Relaxed structures from a DFT study of these cases:
- an O vacancy with added H near the interface of amorphous Al2O3 on amorphous InGaZnO4
- an O vacancy near the interface of amorphous Al2O3 on amorphous InGaZnO4

They can include metastable forms and reference structures, such as a clean host or a free molecule. Learned potentials proposed many of the starting structures, and made any amorphous part.

A periodic cell (Al52Ga20HIn20O157Zn20, charge +3), relaxed in r2SCAN:
270
Lattice="11 0 0 0 11 0 0 0 25.6374" pbc="T T T"
O 7.556 9.49 0.209
O 0.283 9.925 0.215
Ga 8.298 3.707 0.287
In 2.569 3.941 0.492
Zn 6.923 0.27 0.607
Zn 3.557 0.538 0.651
O 5.68 7.211 0.654
Ga 5.693 5.314 1.036
O 8.99 5.294 1.008
In 9.404 9.087 0.984
In 10.946 6.143 1.114
In 3.572 7.501 1.08
O 1.398 7.719 1.136
O 5.867 3.221 1.174
O 3.846 5.364 1.371
Zn 10.937 2.929 1.63
O 0.403 0.998 1.726
O 3.129 2.183 1.676
O 9.034 2.652 1.665
O 3.265 9.902 1.688
Zn 1.4 9.626 1.836
O 0.906 4.505 2.165
O 5.797 0.269 2.311
O 8.78 10.573 2.437
Ga 5.685 2.099 2.546
O 9.573 7.533 2.482
O 6.375 5.627 2.824
Zn 8.391 5.789 2.806
Ga 10.328 0.353 3.032
O 4.233 7.745 3.117
Ga 2.807 2.058 3.457
O 0.306 9.741 3.477
Zn 8.74 2.874 3.551
In 4.114 9.926 3.572
Zn 4.889 4.758 3.84
O 0.955 6.74 3.76
O 7.035 2.001 3.885
O 4.56 2.728 3.901
Ga 10.606 7.982 3.945
In 7.317 10.838 3.947
Ga 1.261 4.898 3.972
O 9.24 4.6 4.198
O 1.54 3.032 4.291
Zn 2.781 7.148 4.252
In 5.959 7.39 4.297
O 2.828 0.492 4.465
O 10 1.454 4.472
O 3.138 5.219 4.564
O 5.86 9.511 4.575
O 7.841 7.074 5.037
O 2.799 8.894 5.107
Zn 1.353 10.165 5.089
O 6.144 4.43 5.41
Ga 5.861 2.6 5.456
Zn 0.156 2.874 5.627
O 8.375 10.132 5.633
O 10.512 8.194 5.747
O 0.805 4.913 5.932
In 8.201 5.163 5.875
O 4.965 6.928 6.136
O 7.034 1.502 6.39
In 2.774 4.134 6.407
In 9.536 0.584 6.451
Zn 2.934 1.017 6.518
O 4.291 2.454 6.564
Zn 0.231 6.589 6.693
In 8.572 8.278 6.673
O 0.502 10.747 6.715
In 3.737 8.374 6.889
O 9.801 2.628 7.027
O 1.587 2.446 7.081
O 4.213 10.548 7.176
Zn 5.568 5.501 7.347
O 9.354 6.347 7.389
O 1.621 7.772 7.609
In 6.408 10.922 7.642
O 7.343 4.564 7.712
O 7.001 8.924 7.936
Ga 0.641 9.344 7.903
O 3.97 4.555 8.077
In 7.933 2.626 8.17
O 8.435 0.506 8.38
Ga 4.372 2.736 8.528
In 0.19 2.91 8.681
O 6.045 1.923 8.801
O 10.013 9.071 8.775
Zn 8.487 5.511 9.002
O 4.038 8.466 8.956
Ga 3.751 10.428 9.018
O 3.275 1.303 9.206
O 1.862 9.941 9.232
O 5.889 6.203 9.285
O 9.258 3.652 9.582
Zn 2.238 7.802 9.63
In 6.084 8.236 9.668
O 5.467 10.434 9.88
O 10.765 1.304 10.003
O 1.568 3.789 9.954
Zn 1.527 0.569 10.156
In 9.274 10.866 10.166
Ga 4.712 5.276 10.33
Ga 9.954 7.881 10.258
O 4.534 3.424 10.407
O 8.393 6.893 10.355
O 0.554 7.047 10.434
Zn 5.968 1.381 10.597
O 3.195 6.385 10.683
Ga 2.849 2.936 11.074
O 7.887 1.054 11.357
In 1.29 5.366 11.408
O 9.752 9.314 11.48
In 9.363 2.83 11.569
O 3.072 9.151 11.737
O 2.242 1.346 11.757
Zn 4.562 10.315 11.869
Zn 7.701 6.014 12.021
Ga 4.104 7.404 12.016
O 5.686 8.518 11.954
O 5.373 5.864 12.086
O 10.758 4.25 12.291
O 5.305 0.964 12.358
O 2.708 4.17 12.438
O 7.954 4.172 12.449
O 10.215 1.301 12.877
Ga 6.98 0.769 13.051
Ga 1.062 1.265 13.148
O 8.262 7.597 13.219
Ga 9.741 8.81 13.273
Zn 4.186 4.822 13.362
Ga 2.152 8.997 13.36
O 3.114 7.261 13.528
O 0.458 8.085 13.605
Ga 6.613 8.306 13.595
O 1.493 10.687 13.942
Al 0.045 4.043 14.005
O 6.818 10.141 14.05
O 7.701 1.959 14.207
Al 7.79 3.817 14.175
O 5.808 3.9 14.292
O 0.995 2.608 14.386
O 1.016 5.449 14.395
H 5.407 3.11 14.678
O 9.532 9.923 14.71
In 9.552 1.101 14.93
O 9.515 3.717 14.887
Al 0.613 7.037 15.044
O 3.183 9.21 15.032
O 7.53 5.452 15.052
O 5.691 7.478 15.064
O 4.017 5.661 15.237
Al 3.704 7.498 15.289
Al 5.778 5.446 15.501
Al 2.07 10.429 15.67
O 2.995 3.463 15.846
Al 2.221 5.092 15.841
Al 7.15 10.081 15.796
O 10.088 7.309 15.895
O 2.047 6.937 16.12
Al 1.418 2.518 16.169
Al 8.493 6.508 16.209
O 7.939 8.47 16.231
O 2.301 1.013 16.302
Al 9.84 9.095 16.351
O 0.588 9.64 16.353
O 8.25 0.194 16.485
O 10.618 1.876 16.573
O 0.669 4.24 16.567
O 5.663 9.72 16.673
Al 9.86 3.574 16.768
O 5.627 4.346 16.957
Al 6.256 8.009 16.995
O 8 2.828 17.224
O 8.987 5.106 17.233
Al 4.009 3.701 17.255
O 6.941 6.401 17.339
O 4.246 7.694 17.273
O 2.83 10.166 17.631
Al 7.283 4.392 17.65
O 2.822 5.075 17.784
Al 4.341 9.415 17.821
Al 7.901 1.207 17.89
O 4.266 2.197 18.067
O 1.595 2.529 18.134
Al 1.097 9.597 18.06
Al 2.689 1.066 18.16
Al 2.804 6.875 18.154
O 10.148 9.125 18.363
Al 1.145 4.288 18.494
O 6.438 0.527 18.628
O 10.3 3.47 18.601
O 1.445 7.972 18.559
Al 10.917 1.782 18.742
O 6.703 8.464 18.72
O 0.903 0.172 18.839
O 0.199 5.76 18.808
O 9.329 0.88 18.882
Al 9.513 5.052 19.21
Al 7.291 6.808 19.209
Al 10.775 7.428 19.227
O 9.029 6.869 19.297
O 7.514 4.784 19.361
Al 5.14 1.547 19.509
O 4.579 9.377 19.615
Al 9.506 10.294 19.627
O 3.501 6.739 19.821
Al 6.394 9.967 19.815
O 3.402 0.842 19.855
O 1.901 4.251 20.251
O 5.987 6.4 20.355
O 0.5 1.878 20.494
O 6.038 2.827 20.455
O 8.024 10.127 20.482
Al 1.001 0.163 20.742
Al 4.86 7.765 20.689
Al 6.187 4.641 20.804
O 2.108 9.747 20.839
O 5.615 0.378 20.902
O 9.809 4.755 20.939
Al 2.971 5.491 20.959
O 0.139 7.488 20.957
Al 3.79 10.459 20.954
O 10.483 10.297 21.05
Al 1.345 3.042 21.433
O 6.205 8.801 21.449
O 4.388 4.591 21.599
Al 1.693 8.164 21.743
Al 6.627 1.688 21.827
Al 0.093 5.801 21.805
O 3.643 8.213 21.974
O 1.866 6.282 22.093
Al 7.609 9.622 22.133
O 8.295 2.354 22.229
O 7.224 4.87 22.305
Al 8.908 4.205 22.378
O 2.715 2.454 22.466
O 1.016 0.411 22.55
O 0.483 3.996 22.614
O 3.88 10.932 22.75
Al 4.144 3.402 22.902
Al 10.625 10.208 22.862
O 7.026 0.118 23.015
O 9.073 9.073 22.99
O 5.623 2.436 23.12
O 9.832 5.941 23.098
Al 2.483 0.862 23.293
O 0.782 8.817 23.257
O 5.041 6.431 23.633
Al 4.16 7.902 23.615
Al 6.599 5.759 23.708
Al 5.369 10.834 23.717
Al 8.725 1.719 23.842
Al 9.294 7.455 23.756
O 10.014 0.533 24.179
O 9.34 3.537 24.187
O 7.598 7.16 24.208
O 5.372 9.129 24.221
Al 0.122 3.962 24.306
O 4.052 3.489 24.681
O 2.858 8.072 24.775
O 2.159 0.571 24.961
Al 5.717 2.673 25.001
Al 1.068 8.397 24.994
O 6.684 4.598 25.09
O 5.203 0.824 25.207
O 7.52 1.967 25.16
O 1.033 5.173 25.189
O 10.286 7.668 25.22
Al 6.55 8.223 25.183
O 0.593 2.612 25.357
Al 0.449 0.768 25.479

A periodic cell (Al52Ga20HIn20O157Zn20, net moment 1 μB), relaxed in r2SCAN:
270
Lattice="11 0 0 0 11 0 0 0 25.6374" pbc="T T T"
O 7.583 9.498 0.194
O 0.291 9.928 0.22
Ga 8.3 3.761 0.301
In 2.572 3.948 0.483
O 5.704 7.194 0.643
Zn 6.961 0.272 0.664
Zn 3.569 0.535 0.666
In 9.415 9.096 1.044
Ga 5.691 5.304 1.072
O 8.967 5.336 1.083
In 3.573 7.514 1.078
O 1.387 7.728 1.129
O 5.839 3.23 1.15
In 10.949 6.151 1.183
O 3.836 5.389 1.293
O 3.085 2.199 1.62
O 9.08 2.662 1.587
Zn 10.981 2.894 1.634
O 3.343 9.805 1.571
O 0.412 0.972 1.728
Zn 1.464 9.649 1.842
O 0.932 4.466 2.171
O 5.808 0.279 2.31
O 8.788 10.613 2.433
Ga 5.778 2.111 2.546
O 9.629 7.551 2.529
O 6.381 5.547 2.856
Zn 8.434 5.819 2.948
Ga 10.363 0.304 3.071
O 4.276 7.689 3.09
Ga 2.824 2.012 3.414
Zn 8.828 2.874 3.49
O 0.385 9.726 3.492
In 4.264 9.871 3.472
O 1.019 6.711 3.694
O 7.142 2.072 3.794
O 4.575 2.671 3.867
Zn 4.971 4.684 3.967
Ga 1.322 4.866 3.964
Ga 10.708 7.983 3.981
O 2.883 0.341 4.122
In 7.365 10.905 4.104
O 9.335 4.543 4.244
Zn 2.837 7.122 4.261
In 6.006 7.306 4.308
O 1.625 2.997 4.352
O 6.011 9.376 4.45
O 10.086 1.464 4.469
O 3.189 5.193 4.558
O 7.915 6.886 4.986
Zn 1.588 10.186 5.034
O 2.944 8.826 5.135
Ga 5.691 2.395 5.476
O 6.146 4.201 5.516
O 8.746 10.029 5.454
Zn 0.084 2.95 5.631
O 10.648 8.117 5.79
O 6.569 0.868 5.916
O 0.825 4.887 5.882
In 8.227 4.971 5.941
O 5.08 6.811 6.175
In 2.768 4.016 6.356
In 9.748 0.522 6.453
O 4.107 2.28 6.557
In 8.637 8.217 6.587
Zn 0.259 6.502 6.735
O 0.811 10.724 6.742
In 3.843 8.263 6.94
O 9.69 2.61 7.014
Zn 2.69 0.896 7.093
O 1.456 2.494 7.149
O 4.134 10.375 7.344
Zn 5.607 5.366 7.428
O 9.37 6.279 7.376
O 1.726 7.634 7.624
In 6.311 10.795 7.645
O 7.375 4.421 7.79
O 7.021 8.802 7.844
Ga 0.78 9.238 7.877
O 3.961 4.458 8.021
O 8.393 0.392 8.11
In 8.035 2.526 8.462
Ga 4.37 2.668 8.504
O 6.029 1.813 8.613
O 10.09 9.014 8.645
In 0.208 3.021 8.755
Zn 8.51 5.498 8.999
O 4.171 8.285 9.049
O 3.255 1.166 9.126
Ga 3.826 10.193 9.24
O 1.918 9.739 9.34
O 5.917 6.014 9.402
O 9.389 3.789 9.605
Zn 2.277 7.577 9.594
O 10.837 1.161 9.669
In 6.268 8.074 9.656
O 1.662 3.839 9.992
O 5.59 10.368 9.965
In 9.271 10.862 9.951
Zn 1.545 0.477 10.089
Ga 9.983 7.86 10.154
O 8.328 6.986 10.273
O 4.56 3.299 10.376
O 0.521 6.931 10.413
Ga 4.712 5.161 10.48
Zn 6.042 1.347 10.557
O 8.005 1.482 10.584
O 3.224 6.341 10.788
Ga 2.856 2.9 11.108
O 9.709 9.332 11.32
In 9.199 2.853 11.589
In 1.293 5.327 11.57
O 2.124 1.332 11.695
O 3.406 9.258 11.806
Zn 7.509 6.145 11.947
Ga 4.208 7.38 12.05
O 5.907 8.287 11.967
Zn 5.118 10.199 12.11
O 10.814 3.908 12.19
O 5.375 5.728 12.212
O 5.254 1.112 12.29
O 7.913 4.343 12.447
O 2.849 4.126 12.456
O 10.093 1.208 12.816
Ga 0.941 1.258 13.075
Ga 9.787 8.851 13.095
O 8.352 7.574 13.257
Ga 2.31 9.123 13.297
O 0.56 8.241 13.386
Zn 4.235 4.689 13.593
O 3.21 7.336 13.559
Ga 6.728 8.289 13.738
Ga 5.896 1.791 13.81
O 0.871 5.54 13.768
Al 0.056 4.025 13.924
O 1.5 10.73 13.912
O 6.465 10.07 13.98
O 7.673 2.204 14.068
Al 7.894 3.995 14.156
O 0.978 2.594 14.315
O 5.256 3.304 14.599
Al 0.699 6.993 14.642
O 9.523 9.903 14.563
In 9.359 1.032 14.802
O 9.53 3.934 14.848
O 7.365 5.454 15.074
O 3.174 9.278 15.075
H 5.366 0.966 15.208
O 5.761 7.596 15.249
Al 3.645 7.542 15.344
O 4.107 5.714 15.386
O 10.213 7.205 15.557
Al 1.981 10.447 15.649
Al 6.388 10.716 15.587
O 1.963 6.887 15.834
O 2.93 3.509 15.861
Al 5.789 5.806 15.949
Al 8.636 6.471 16.002
Al 9.872 8.954 16.037
Al 1.355 2.568 16.091
Al 2.345 5.145 16.129
O 7.907 0.278 16.238
O 2.235 1.05 16.232
Al 4.554 3.114 16.322
O 8.215 8.249 16.31
O 10.521 1.916 16.426
O 0.631 4.314 16.355
O 0.493 9.667 16.359
Al 9.864 3.633 16.7
O 5.592 9.742 16.782
O 5.695 4.291 16.983
Al 6.588 8.246 16.991
O 8.046 2.837 17.199
O 8.928 5.173 17.194
O 4 7.702 17.299
O 6.723 6.476 17.404
O 2.754 10.212 17.621
O 4.405 1.965 17.682
Al 7.309 4.357 17.668
Al 7.938 1.181 17.764
Al 4.218 9.358 17.829
O 2.57 5.267 17.887
Al 2.708 1.117 18.034
O 1.551 2.575 18.074
Al 0.997 9.62 18.077
Al 2.767 6.929 18.352
O 10.296 3.513 18.538
O 10.195 9.109 18.537
O 6.525 0.552 18.608
Al 1.144 4.348 18.553
O 1.413 8.005 18.589
Al 10.92 1.813 18.71
O 6.832 8.566 18.741
O 0.88 0.215 18.847
O 9.351 0.841 18.755
O 0.116 5.787 18.846
Al 7.256 6.844 19.196
Al 5.182 1.579 19.341
Al 9.483 5.08 19.253
Al 10.728 7.469 19.285
O 7.522 4.789 19.363
O 8.981 6.873 19.394
O 4.584 9.389 19.606
Al 9.496 10.316 19.649
O 3.453 0.96 19.722
Al 6.412 10.018 19.801
O 3.485 6.789 19.957
O 1.862 4.29 20.308
O 6.016 2.849 20.381
O 5.97 6.437 20.351
O 0.465 1.926 20.479
O 8.017 10.243 20.526
Al 0.97 0.205 20.736
O 5.591 0.415 20.831
Al 6.164 4.662 20.779
Al 4.856 7.808 20.757
O 2.138 9.837 20.841
Al 3.813 10.589 20.884
O 9.823 4.725 20.963
Al 2.958 5.499 21.035
O 0.167 7.499 21.002
O 10.464 10.349 21.082
O 6.216 8.833 21.447
Al 1.316 3.053 21.459
O 4.388 4.59 21.597
Al 6.603 1.7 21.781
Al 0.101 5.809 21.841
Al 1.715 8.21 21.778
O 3.627 8.261 22.02
Al 7.61 9.653 22.143
O 8.273 2.366 22.223
O 1.868 6.3 22.168
O 7.204 4.885 22.288
O 2.712 2.46 22.445
Al 8.884 4.221 22.389
O 1.003 0.473 22.545
O 0.493 4.016 22.653
O 3.898 10.983 22.715
Al 4.146 3.394 22.889
Al 10.618 10.248 22.883
O 6.991 0.135 22.995
O 9.07 9.092 22.991
O 5.627 2.448 23.088
O 9.802 5.966 23.089
Al 2.484 0.872 23.291
O 0.789 8.872 23.27
O 5.034 6.44 23.581
Al 4.15 7.906 23.641
Al 6.588 5.771 23.706
Al 5.358 10.839 23.727
Al 8.706 1.737 23.848
Al 9.281 7.478 23.769
O 9.997 0.545 24.175
O 9.325 3.558 24.18
O 7.582 7.18 24.188
O 5.363 9.134 24.237
Al 0.108 3.955 24.335
O 4.052 3.486 24.655
O 2.833 8.046 24.765
O 2.167 0.554 24.951
Al 5.715 2.666 24.995
Al 1.052 8.401 25.012
O 6.697 4.613 25.082
O 5.202 0.833 25.198
O 7.506 1.974 25.156
O 0.993 5.171 25.221
O 10.273 7.679 25.227
Al 6.561 8.237 25.199
O 0.592 2.589 25.336
Al 0.458 0.756 25.493

A periodic cell (Al52Ga20HIn20O157Zn20, charge +2, net moment 1 μB), relaxed in r2SCAN:
270
Lattice="11 0 0 0 11 0 0 0 25.6374" pbc="T T T"
O 7.575 9.481 0.195
O 0.301 9.914 0.208
Ga 8.308 3.702 0.294
In 2.577 3.931 0.497
Zn 6.954 0.261 0.632
O 5.69 7.195 0.641
Zn 3.577 0.523 0.664
Ga 5.702 5.299 1.041
O 8.996 5.293 1.005
In 9.419 9.079 0.99
In 10.958 6.133 1.125
In 3.584 7.498 1.089
O 1.409 7.71 1.13
O 5.873 3.208 1.169
O 3.853 5.36 1.356
Zn 10.954 2.914 1.643
O 0.409 0.982 1.724
O 3.141 2.172 1.676
O 9.05 2.648 1.661
O 3.277 9.879 1.684
Zn 1.409 9.613 1.843
O 0.928 4.493 2.152
O 5.802 0.262 2.307
O 8.776 10.582 2.41
Ga 5.685 2.092 2.548
O 9.586 7.524 2.478
O 6.383 5.609 2.818
Zn 8.396 5.786 2.814
Ga 10.329 0.339 3.034
O 4.244 7.731 3.122
Ga 2.81 2.048 3.459
O 0.306 9.727 3.473
Zn 8.752 2.866 3.554
In 4.115 9.914 3.582
O 0.968 6.725 3.737
O 7.041 2.003 3.874
O 4.561 2.72 3.903
Zn 4.905 4.753 3.858
Ga 1.268 4.883 3.971
Ga 10.615 7.962 3.95
In 7.324 10.84 3.956
O 9.262 4.595 4.188
O 1.516 3.012 4.262
Zn 2.794 7.129 4.266
In 5.97 7.389 4.313
O 2.828 0.478 4.459
O 10 1.445 4.465
O 3.143 5.198 4.564
O 5.865 9.51 4.584
O 7.861 7.054 5.025
O 2.803 8.878 5.11
Zn 1.352 10.143 5.097
O 6.158 4.418 5.412
Ga 5.864 2.59 5.458
Zn 0.163 2.866 5.629
O 8.424 10.104 5.592
O 10.536 8.173 5.75
O 0.818 4.906 5.928
In 8.223 5.144 5.878
O 4.961 6.914 6.139
In 9.544 0.568 6.45
O 7.035 1.477 6.373
In 2.782 4.141 6.433
Zn 2.927 1.01 6.513
O 4.292 2.451 6.57
Zn 0.243 6.574 6.714
In 8.583 8.265 6.668
O 0.514 10.736 6.726
In 3.74 8.368 6.904
O 9.803 2.621 7.021
O 1.594 2.441 7.077
O 4.192 10.55 7.194
Zn 5.588 5.501 7.354
O 9.366 6.333 7.392
O 1.631 7.758 7.628
In 6.398 10.916 7.64
O 7.35 4.552 7.713
O 6.997 8.918 7.916
Ga 0.648 9.332 7.915
O 3.99 4.55 8.102
In 7.939 2.613 8.166
O 8.436 0.492 8.372
Ga 4.384 2.724 8.533
In 0.191 2.894 8.682
O 6.052 1.901 8.8
O 10.02 9.051 8.791
Zn 8.502 5.497 9.005
O 4.046 8.463 8.974
Ga 3.744 10.431 9.039
O 3.273 1.319 9.248
O 1.862 9.936 9.25
O 5.91 6.198 9.29
O 9.264 3.642 9.583
Zn 2.251 7.794 9.649
In 6.104 8.237 9.668
O 1.589 3.76 9.949
O 5.452 10.436 9.91
O 10.741 1.302 10.034
Zn 1.497 0.551 10.177
In 9.257 10.833 10.162
Ga 4.727 5.261 10.316
Ga 9.969 7.859 10.274
O 4.566 3.407 10.422
O 8.413 6.867 10.374
O 0.575 7.03 10.455
Zn 5.971 1.38 10.612
O 3.212 6.362 10.691
Ga 2.872 2.89 11.056
O 7.889 1.038 11.375
In 1.308 5.328 11.394
O 9.775 9.294 11.5
In 9.378 2.8 11.56
O 3.075 9.13 11.748
O 2.243 1.315 11.77
Zn 4.57 10.302 11.871
Zn 7.694 5.986 12.015
Ga 4.118 7.388 12.019
O 5.688 8.508 11.985
O 5.394 5.846 12.09
O 10.777 4.214 12.291
O 5.306 0.955 12.384
O 2.719 4.125 12.433
O 7.976 4.147 12.463
O 10.224 1.283 12.906
Ga 6.985 0.752 13.064
Ga 1.071 1.242 13.162
O 8.273 7.566 13.247
Zn 4.202 4.793 13.336
Ga 9.749 8.784 13.284
Ga 2.162 8.972 13.368
O 3.13 7.239 13.537
O 0.47 8.063 13.63
Ga 6.625 8.285 13.606
Al 0.06 4.013 14.002
O 1.505 10.663 13.958
O 6.835 10.12 14.068
O 7.706 1.935 14.235
Al 7.81 3.789 14.183
O 5.817 3.876 14.289
O 1.012 2.584 14.403
O 1.027 5.419 14.41
H 5.415 3.08 14.663
O 9.545 9.894 14.728
In 9.562 1.074 14.943
O 9.535 3.696 14.9
O 7.54 5.415 15.077
Al 0.627 7.007 15.056
O 5.705 7.442 15.086
O 3.194 9.181 15.051
O 4.021 5.629 15.233
Al 3.717 7.468 15.291
Al 5.78 5.41 15.488
Al 2.081 10.403 15.678
Al 2.238 5.062 15.841
Al 7.17 10.054 15.809
O 3.01 3.433 15.862
O 10.106 7.282 15.916
O 2.062 6.907 16.134
Al 1.432 2.492 16.18
Al 8.506 6.485 16.218
O 7.954 8.441 16.245
O 2.313 0.985 16.317
Al 9.857 9.068 16.361
O 0.603 9.617 16.371
O 8.266 0.167 16.505
O 10.631 1.852 16.59
O 0.688 4.216 16.585
O 5.679 9.692 16.682
Al 9.877 3.554 16.775
O 5.638 4.33 16.962
Al 6.267 7.977 16.999
O 8.011 2.809 17.235
O 9.007 5.086 17.245
Al 4.024 3.679 17.267
O 4.261 7.668 17.285
O 6.966 6.377 17.363
Al 7.297 4.38 17.651
O 2.847 10.143 17.65
O 2.841 5.049 17.797
Al 4.357 9.388 17.827
Al 7.914 1.189 17.9
O 4.281 2.175 18.079
O 1.611 2.505 18.148
Al 1.115 9.575 18.075
Al 2.704 1.042 18.171
Al 2.817 6.85 18.157
O 10.162 9.102 18.378
Al 1.16 4.266 18.5
O 6.451 0.506 18.636
O 10.315 3.449 18.61
O 1.46 7.948 18.568
Al 10.93 1.761 18.747
O 6.717 8.443 18.727
O 0.914 0.151 18.849
O 0.214 5.738 18.818
O 9.341 0.862 18.895
Al 9.527 5.029 19.218
Al 7.308 6.789 19.217
Al 10.789 7.406 19.235
O 9.044 6.846 19.313
O 7.53 4.757 19.369
Al 5.154 1.522 19.519
O 4.594 9.355 19.622
Al 9.521 10.275 19.637
O 3.514 6.719 19.827
Al 6.408 9.944 19.821
O 3.415 0.819 19.866
O 1.915 4.231 20.257
O 6.001 6.377 20.358
O 0.513 1.86 20.502
O 6.054 2.802 20.461
O 8.038 10.107 20.488
Al 4.875 7.742 20.695
Al 1.015 0.146 20.751
Al 6.202 4.617 20.806
O 2.118 9.726 20.84
O 5.629 0.353 20.908
O 9.826 4.732 20.946
Al 2.986 5.47 20.963
O 0.152 7.469 20.965
Al 3.803 10.43 20.964
O 10.496 10.283 21.06
Al 1.358 3.024 21.439
O 6.223 8.775 21.451
O 4.402 4.566 21.595
Al 1.706 8.146 21.749
Al 6.642 1.664 21.835
Al 0.108 5.781 21.812
O 3.658 8.207 21.974
O 1.884 6.266 22.096
Al 7.622 9.603 22.14
O 8.308 2.336 22.234
O 7.237 4.852 22.306
Al 8.919 4.189 22.385
O 2.73 2.436 22.466
O 1.036 0.392 22.556
O 0.504 3.984 22.621
O 3.895 10.914 22.756
Al 4.158 3.383 22.905
Al 10.639 10.194 22.872
O 7.036 0.098 23.016
O 9.088 9.057 22.993
O 5.636 2.417 23.122
O 9.841 5.928 23.098
Al 2.5 0.848 23.301
O 0.796 8.8 23.258
O 5.051 6.412 23.607
Al 4.175 7.885 23.617
Al 6.609 5.744 23.708
Al 5.383 10.818 23.728
Al 9.306 7.44 23.762
Al 8.744 1.712 23.851
O 10.029 0.521 24.178
O 9.354 3.526 24.184
O 7.607 7.147 24.201
O 5.387 9.11 24.218
Al 0.136 3.95 24.313
O 4.062 3.473 24.68
O 2.872 8.056 24.772
O 2.178 0.562 24.968
Al 5.728 2.656 25.006
Al 1.082 8.382 24.998
O 6.695 4.584 25.087
O 5.218 0.809 25.21
O 7.534 1.955 25.161
O 1.041 5.167 25.186
O 10.298 7.657 25.22
Al 6.568 8.212 25.185
O 0.605 2.599 25.357
Al 0.467 0.756 25.487
